Relaxed structures from a DFT study of CH2NH2 adsorbed on Mo(111)

They can include metastable forms and reference structures, such as a clean host or a free molecule. Learned potentials proposed many of the starting structures, and made any amorphous part.

A slab (CH4Mo84N), relaxed in rev-vdW-DF2 with the first 42 atoms held:
90
Lattice="11.7814 0 0 -5.8907 10.203 0 0 0 25" pbc="T T F"
Mo 9.257 0.486 6
Mo 1.683 1.943 6
Mo 5.891 3.401 6
Mo -1.683 4.859 6
Mo 2.525 6.316 6
Mo 6.732 7.774 6
Mo -0.841 9.231 6
Mo 6.732 0.972 6.909
Mo -0.841 2.429 6.909
Mo 3.366 3.887 6.909
Mo 7.574 5.344 6.909
Mo 0 6.802 6.909
Mo 4.208 8.26 6.909
Mo -3.366 9.717 6.909
Mo 0 0 7.818
Mo 4.208 1.458 7.818
Mo 8.415 2.915 7.818
Mo 0.842 4.373 7.818
Mo 5.049 5.83 7.818
Mo -2.525 7.288 7.818
Mo 1.683 8.745 7.818
Mo 9.257 0.486 8.727
Mo 1.683 1.943 8.727
Mo 5.891 3.401 8.727
Mo -1.683 4.859 8.727
Mo 2.525 6.316 8.727
Mo 6.732 7.774 8.727
Mo -0.841 9.231 8.727
Mo 6.732 0.972 9.636
Mo -0.841 2.429 9.636
Mo 3.366 3.887 9.636
Mo 7.574 5.344 9.636
Mo 0 6.802 9.636
Mo 4.208 8.26 9.636
Mo -3.366 9.717 9.636
Mo 0 0 10.545
Mo 4.208 1.458 10.545
Mo 8.415 2.915 10.545
Mo 0.842 4.373 10.545
Mo 5.049 5.83 10.545
Mo -2.525 7.288 10.545
Mo 1.683 8.745 10.545
Mo 9.258 0.488 11.466
Mo 1.681 1.944 11.466
Mo 5.892 3.401 11.466
Mo -1.683 4.861 11.466
Mo 2.523 6.315 11.466
Mo 6.732 7.776 11.466
Mo -0.842 9.23 11.46
Mo -3.375 9.72 12.342
Mo 6.725 0.972 12.392
Mo -0.841 2.425 12.398
Mo 3.365 3.877 12.402
Mo 7.578 5.346 12.402
Mo -0.006 6.796 12.397
Mo 4.206 8.256 12.396
Mo 0.01 0.001 13.298
Mo 4.187 1.444 13.278
Mo 8.41 2.916 13.289
Mo 0.841 4.376 13.296
Mo 5.044 5.824 13.293
Mo -2.536 7.303 13.301
Mo 1.679 8.745 13.289
Mo -0.862 9.239 14.238
Mo 9.264 0.488 14.291
Mo 1.704 1.931 14.291
Mo 5.867 3.39 14.283
Mo -1.691 4.862 14.29
Mo 2.512 6.319 14.292
Mo 6.728 7.779 14.277
Mo 6.706 0.968 15.016
Mo -0.835 2.432 15.022
Mo 3.368 3.866 15.036
Mo 7.579 5.352 15.027
Mo -0.024 6.815 15.032
Mo 4.209 8.248 15.021
Mo -3.372 9.685 15.069
Mo 8.405 2.91 15.735
Mo 0.824 4.376 15.742
Mo 5.04 5.822 15.74
Mo 1.687 8.749 15.732
Mo 11.704 0.013 15.752
Mo 4.237 1.468 15.823
Mo -2.517 7.276 15.793
C -2.977 9.311 17.265
H -0.971 9.777 17.518
N 4.014 0.061 17.601
H -2.764 8.306 17.744
H -3.888 9.636 17.798
H 3.944 0.443 18.553

A slab (CH4Mo84N), relaxed in rev-vdW-DF2 with the first 42 atoms held:
90
Lattice="11.7814 0 0 -5.8907 10.203 0 0 0 25" pbc="T T F"
Mo 9.257 0.486 6
Mo 1.683 1.943 6
Mo 5.891 3.401 6
Mo -1.683 4.859 6
Mo 2.525 6.316 6
Mo 6.732 7.774 6
Mo -0.841 9.231 6
Mo 6.732 0.972 6.909
Mo -0.841 2.429 6.909
Mo 3.366 3.887 6.909
Mo 7.574 5.344 6.909
Mo 0 6.802 6.909
Mo 4.208 8.26 6.909
Mo -3.366 9.717 6.909
Mo 0 0 7.818
Mo 4.208 1.458 7.818
Mo 8.415 2.915 7.818
Mo 0.842 4.373 7.818
Mo 5.049 5.83 7.818
Mo -2.525 7.288 7.818
Mo 1.683 8.745 7.818
Mo 9.257 0.486 8.727
Mo 1.683 1.943 8.727
Mo 5.891 3.401 8.727
Mo -1.683 4.859 8.727
Mo 2.525 6.316 8.727
Mo 6.732 7.774 8.727
Mo -0.841 9.231 8.727
Mo 6.732 0.972 9.636
Mo -0.841 2.429 9.636
Mo 3.366 3.887 9.636
Mo 7.574 5.344 9.636
Mo 0 6.802 9.636
Mo 4.208 8.26 9.636
Mo -3.366 9.717 9.636
Mo 0 0 10.545
Mo 4.208 1.458 10.545
Mo 8.415 2.915 10.545
Mo 0.842 4.373 10.545
Mo 5.049 5.83 10.545
Mo -2.525 7.288 10.545
Mo 1.683 8.745 10.545
Mo 9.258 0.488 11.464
Mo 1.685 1.946 11.466
Mo 5.892 3.401 11.467
Mo -1.684 4.86 11.467
Mo 2.522 6.318 11.466
Mo 6.733 7.772 11.461
Mo -0.844 9.233 11.464
Mo -3.368 9.722 12.344
Mo 6.729 0.969 12.395
Mo -0.841 2.419 12.401
Mo 3.361 3.881 12.397
Mo 7.577 5.342 12.396
Mo -0.009 6.799 12.402
Mo 4.208 8.26 12.392
Mo 0.017 0 13.28
Mo 4.192 1.449 13.296
Mo 8.414 2.917 13.291
Mo 0.828 4.371 13.295
Mo 5.041 5.828 13.29
Mo -2.535 7.303 13.301
Mo 1.68 8.741 13.291
Mo 6.726 7.787 14.239
Mo 9.272 0.488 14.284
Mo 1.658 1.915 14.289
Mo 5.879 3.397 14.291
Mo -1.694 4.865 14.291
Mo 2.508 6.317 14.287
Mo -0.857 9.231 14.273
Mo 6.729 0.96 15.014
Mo -0.848 2.407 15.036
Mo 3.344 3.877 15.017
Mo 7.57 5.362 15.029
Mo -0.026 6.805 15.035
Mo 4.218 8.264 15.02
Mo -3.355 9.692 15.069
Mo 8.407 2.917 15.739
Mo 0.829 4.376 15.741
Mo 5.03 5.813 15.732
Mo 1.679 8.748 15.737
Mo 4.244 1.51 15.751
Mo -2.545 7.27 15.792
Mo 5.843 10.181 15.825
C -3.45 9.138 17.266
H 6.478 8.236 17.487
N -4.907 9.183 17.594
H -2.981 8.227 17.75
H -2.952 9.969 17.795
H -5.098 9.501 18.553

A slab (CH4Mo84N), relaxed in rev-vdW-DF2 with the first 42 atoms held:
90
Lattice="11.7814 0 0 -5.8907 10.203 0 0 0 25" pbc="T T F"
Mo 9.257 0.486 6
Mo 1.683 1.943 6
Mo 5.891 3.401 6
Mo -1.683 4.859 6
Mo 2.525 6.316 6
Mo 6.732 7.774 6
Mo -0.841 9.231 6
Mo 6.732 0.972 6.909
Mo -0.841 2.429 6.909
Mo 3.366 3.887 6.909
Mo 7.574 5.344 6.909
Mo 0 6.802 6.909
Mo 4.208 8.26 6.909
Mo -3.366 9.717 6.909
Mo 0 0 7.818
Mo 4.208 1.458 7.818
Mo 8.415 2.915 7.818
Mo 0.842 4.373 7.818
Mo 5.049 5.83 7.818
Mo -2.525 7.288 7.818
Mo 1.683 8.745 7.818
Mo 9.257 0.486 8.727
Mo 1.683 1.943 8.727
Mo 5.891 3.401 8.727
Mo -1.683 4.859 8.727
Mo 2.525 6.316 8.727
Mo 6.732 7.774 8.727
Mo -0.841 9.231 8.727
Mo 6.732 0.972 9.636
Mo -0.841 2.429 9.636
Mo 3.366 3.887 9.636
Mo 7.574 5.344 9.636
Mo 0 6.802 9.636
Mo 4.208 8.26 9.636
Mo -3.366 9.717 9.636
Mo 0 0 10.545
Mo 4.208 1.458 10.545
Mo 8.415 2.915 10.545
Mo 0.842 4.373 10.545
Mo 5.049 5.83 10.545
Mo -2.525 7.288 10.545
Mo 1.683 8.745 10.545
Mo 9.255 0.487 11.466
Mo 1.68 1.945 11.466
Mo 5.892 3.399 11.461
Mo -1.685 4.861 11.465
Mo 2.525 6.318 11.464
Mo 6.735 7.776 11.466
Mo -0.84 9.231 11.467
Mo 7.572 5.35 12.343
Mo 6.736 0.969 12.396
Mo -0.85 2.426 12.402
Mo 3.366 3.888 12.392
Mo -0.004 6.799 12.395
Mo 4.208 8.249 12.401
Mo -3.371 9.711 12.398
Mo 4.2 1.456 13.29
Mo 8.405 2.93 13.301
Mo 0.838 4.368 13.291
Mo 5.066 5.83 13.28
Mo -2.541 7.279 13.297
Mo 1.682 8.747 13.291
Mo 5.877 10.202 13.296
Mo 5.885 3.415 14.24
Mo 9.246 0.492 14.291
Mo 1.667 1.944 14.287
Mo -1.699 4.858 14.272
Mo 2.539 6.318 14.284
Mo 6.708 7.745 14.289
Mo -0.854 9.227 14.291
Mo 6.729 0.99 15.03
Mo -0.868 2.432 15.035
Mo 3.377 3.892 15.02
Mo -0.004 6.79 15.014
Mo 4.202 8.236 15.036
Mo -3.388 9.707 15.018
Mo 7.584 5.318 15.069
Mo 11.769 0.003 15.741
Mo 4.188 1.44 15.732
Mo 0.838 4.375 15.737
Mo 1.675 8.746 15.739
Mo 8.395 2.897 15.793
Mo 5.003 5.809 15.825
Mo -2.488 7.34 15.751
C 7.494 4.768 17.265
H 5.638 3.872 17.494
N 6.037 4.818 17.595
H 7.958 3.853 17.747
H 7.996 5.595 17.797
H 5.849 5.144 18.552

A slab (CH4Mo84N), relaxed in rev-vdW-DF2 with the first 42 atoms held:
90
Lattice="11.7814 0 0 -5.8907 10.203 0 0 0 25" pbc="T T F"
Mo 9.257 0.486 6
Mo 1.683 1.943 6
Mo 5.891 3.401 6
Mo -1.683 4.859 6
Mo 2.525 6.316 6
Mo 6.732 7.774 6
Mo -0.841 9.231 6
Mo 6.732 0.972 6.909
Mo -0.841 2.429 6.909
Mo 3.366 3.887 6.909
Mo 7.574 5.344 6.909
Mo 0 6.802 6.909
Mo 4.208 8.26 6.909
Mo -3.366 9.717 6.909
Mo 0 0 7.818
Mo 4.208 1.458 7.818
Mo 8.415 2.915 7.818
Mo 0.842 4.373 7.818
Mo 5.049 5.83 7.818
Mo -2.525 7.288 7.818
Mo 1.683 8.745 7.818
Mo 9.257 0.486 8.727
Mo 1.683 1.943 8.727
Mo 5.891 3.401 8.727
Mo -1.683 4.859 8.727
Mo 2.525 6.316 8.727
Mo 6.732 7.774 8.727
Mo -0.841 9.231 8.727
Mo 6.732 0.972 9.636
Mo -0.841 2.429 9.636
Mo 3.366 3.887 9.636
Mo 7.574 5.344 9.636
Mo 0 6.802 9.636
Mo 4.208 8.26 9.636
Mo -3.366 9.717 9.636
Mo 0 0 10.545
Mo 4.208 1.458 10.545
Mo 8.415 2.915 10.545
Mo 0.842 4.373 10.545
Mo 5.049 5.83 10.545
Mo -2.525 7.288 10.545
Mo 1.683 8.745 10.545
Mo 9.255 0.487 11.466
Mo 1.685 1.944 11.466
Mo 5.891 3.4 11.466
Mo -1.685 4.859 11.464
Mo 2.523 6.316 11.465
Mo 6.732 7.774 11.461
Mo -0.842 9.23 11.466
Mo 7.567 5.331 12.344
Mo 6.728 0.97 12.399
Mo -0.844 2.425 12.396
Mo 3.369 3.886 12.404
Mo -0.009 6.8 12.4
Mo 4.204 8.248 12.391
Mo -3.364 9.708 12.395
Mo 11.776 0 13.29
Mo 4.196 1.458 13.295
Mo 8.401 2.927 13.296
Mo 0.841 4.374 13.293
Mo 5.061 5.821 13.281
Mo -2.54 7.272 13.3
Mo 1.68 8.742 13.289
Mo 6.72 7.755 14.236
Mo 9.24 0.494 14.291
Mo 1.674 1.936 14.289
Mo 5.876 3.428 14.293
Mo -1.698 4.857 14.273
Mo 2.533 6.304 14.286
Mo -0.854 9.227 14.288
Mo 6.714 0.976 15.019
Mo -0.845 2.439 15.021
Mo 3.369 3.899 15.037
Mo -0.023 6.807 15.027
Mo 4.211 8.242 15.017
Mo -3.377 9.692 15.03
Mo 7.591 5.356 15.071
Mo 11.759 0.004 15.732
Mo 4.198 1.44 15.742
Mo 0.836 4.371 15.74
Mo 1.675 8.739 15.735
Mo 8.424 2.845 15.75
Mo 5.008 5.854 15.826
Mo -2.536 7.306 15.791
C 7.707 5.913 17.266
H 6.313 7.431 17.48
N 6.336 6.405 17.592
H -3.305 6.592 17.747
H 7.867 4.96 17.797
H 6.043 6.181 18.552
